Relaxed structures from a DFT study of CH3CCHCCH3 adsorbed on Al/Ir-terminated IrAl(110)

They can include metastable forms and reference structures, such as a clean host or a free molecule. Learned potentials proposed many of the starting structures, and made any amorphous part.

A slab (Al32C5H7Ir32), relaxed in rev-vdW-DF2 with the first 32 atoms held:
76
Lattice="10.4141 0 0 -3.4714 9.8185 0 0 0 22.5" pbc="T T F"
Ir 0.868 1.227 6
Al 3.471 1.227 6
Ir 6.075 1.227 6
Al 8.678 1.227 6
Al 0 3.682 6
Ir 2.603 3.682 6
Al 5.207 3.682 6
Ir 7.81 3.682 6
Ir -0.868 6.136 6
Al 1.736 6.136 6
Ir 4.339 6.136 6
Al 6.943 6.136 6
Al -1.736 8.591 6
Ir 0.868 8.591 6
Al 3.471 8.591 6
Ir 6.075 8.591 6
Al 0 0 8.126
Ir 2.603 0 8.126
Al 5.207 0 8.126
Ir 7.81 0 8.126
Ir -0.868 2.455 8.126
Al 1.736 2.455 8.126
Ir 4.339 2.455 8.126
Al 6.943 2.455 8.126
Al -1.736 4.909 8.126
Ir 0.868 4.909 8.126
Al 3.471 4.909 8.126
Ir 6.075 4.909 8.126
Ir -2.603 7.364 8.126
Al 0 7.364 8.126
Ir 2.603 7.364 8.126
Al 5.207 7.364 8.126
Ir 0.902 1.198 10.213
Ir 6.041 1.256 10.213
Ir 2.645 3.659 10.215
Ir 7.813 3.685 10.196
Ir -0.869 6.134 10.196
Ir 4.341 6.139 10.196
Ir 0.827 8.614 10.215
Ir 6.073 8.588 10.196
Al 3.471 1.227 10.326
Al 8.679 1.227 10.261
Al 0.011 3.675 10.276
Al 5.22 3.699 10.299
Al 1.736 6.136 10.261
Al 6.943 6.136 10.257
Al -1.749 8.574 10.299
Al 3.461 8.598 10.276
Ir 7.813 0.017 12.272
Ir 9.544 2.438 12.272
Ir 0.884 4.919 12.272
Ir 6.102 4.95 12.282
Ir 7.783 7.323 12.282
Ir 2.588 7.354 12.272
Ir 2.61 0.017 12.447
Ir 4.333 2.438 12.447
Al 1.704 2.48 12.478
Al 6.955 2.471 12.471
Al -1.71 4.892 12.531
Al 3.483 4.921 12.478
Al -0.011 7.352 12.476
Al 5.182 7.381 12.531
Al 1.769 9.792 12.478
Al 6.931 9.802 12.472
C 2.72 0.219 14.451
C 4.24 2.223 14.45
C 3.482 1.219 15.073
H 5.015 4.169 15.053
H -1.515 8.087 15.051
H 6.08 2.814 15.38
C 5.017 3.119 15.38
C -1.519 9.135 15.382
H -2.584 9.436 15.389
H 3.487 1.217 16.175
H 4.651 3.051 16.418
H -1.148 9.201 16.418

A slab (Al32C5H7Ir32), relaxed in rev-vdW-DF2 with the first 32 atoms held:
76
Lattice="10.4141 0 0 -3.4714 9.8185 0 0 0 22.5" pbc="T T F"
Ir 0.868 1.227 6
Al 3.471 1.227 6
Ir 6.075 1.227 6
Al 8.678 1.227 6
Al 0 3.682 6
Ir 2.603 3.682 6
Al 5.207 3.682 6
Ir 7.81 3.682 6
Ir -0.868 6.136 6
Al 1.736 6.136 6
Ir 4.339 6.136 6
Al 6.943 6.136 6
Al -1.736 8.591 6
Ir 0.868 8.591 6
Al 3.471 8.591 6
Ir 6.075 8.591 6
Al 0 0 8.126
Ir 2.603 0 8.126
Al 5.207 0 8.126
Ir 7.81 0 8.126
Ir -0.868 2.455 8.126
Al 1.736 2.455 8.126
Ir 4.339 2.455 8.126
Al 6.943 2.455 8.126
Al -1.736 4.909 8.126
Ir 0.868 4.909 8.126
Al 3.471 4.909 8.126
Ir 6.075 4.909 8.126
Ir -2.603 7.364 8.126
Al 0 7.364 8.126
Ir 2.603 7.364 8.126
Al 5.207 7.364 8.126
Ir 0.861 1.216 10.193
Ir 6.011 1.272 10.233
Ir 2.603 3.682 10.215
Ir 7.81 3.682 10.203
Ir -0.804 6.092 10.233
Ir 4.346 6.147 10.193
Ir 0.868 8.591 10.204
Ir 6.075 8.591 10.197
Al 3.454 1.222 10.294
Al 8.657 1.219 10.264
Al 0 3.663 10.29
Al 5.207 3.701 10.29
Al 1.753 6.141 10.294
Al 6.964 6.145 10.264
Al -1.735 8.57 10.264
Al 3.471 8.613 10.264
Ir 7.796 0.008 12.279
Ir 9.515 2.419 12.278
Ir 6.106 4.945 12.278
Ir -2.588 7.355 12.279
Ir 2.627 7.405 12.281
Ir -0.891 9.777 12.281
Al 1.681 2.366 12.416
Al 3.526 4.997 12.416
Al 5.195 0.015 12.498
Ir 4.287 2.502 12.451
Al 6.929 2.459 12.496
Al -1.723 4.905 12.496
Ir 0.919 4.861 12.451
Al 0.012 7.349 12.498
Al 5.235 7.401 12.556
Al 6.915 9.781 12.556
C 3.713 2.994 14.332
C 1.491 4.37 14.332
C 2.602 3.682 14.879
H 5.152 1.579 15.185
H 0.054 5.785 15.185
C 4.695 2.552 15.402
H 5.519 3.288 15.432
H -0.315 4.077 15.431
C 0.51 4.812 15.402
H 2.601 3.682 15.979
H 4.232 2.52 16.402
H 0.974 4.843 16.402
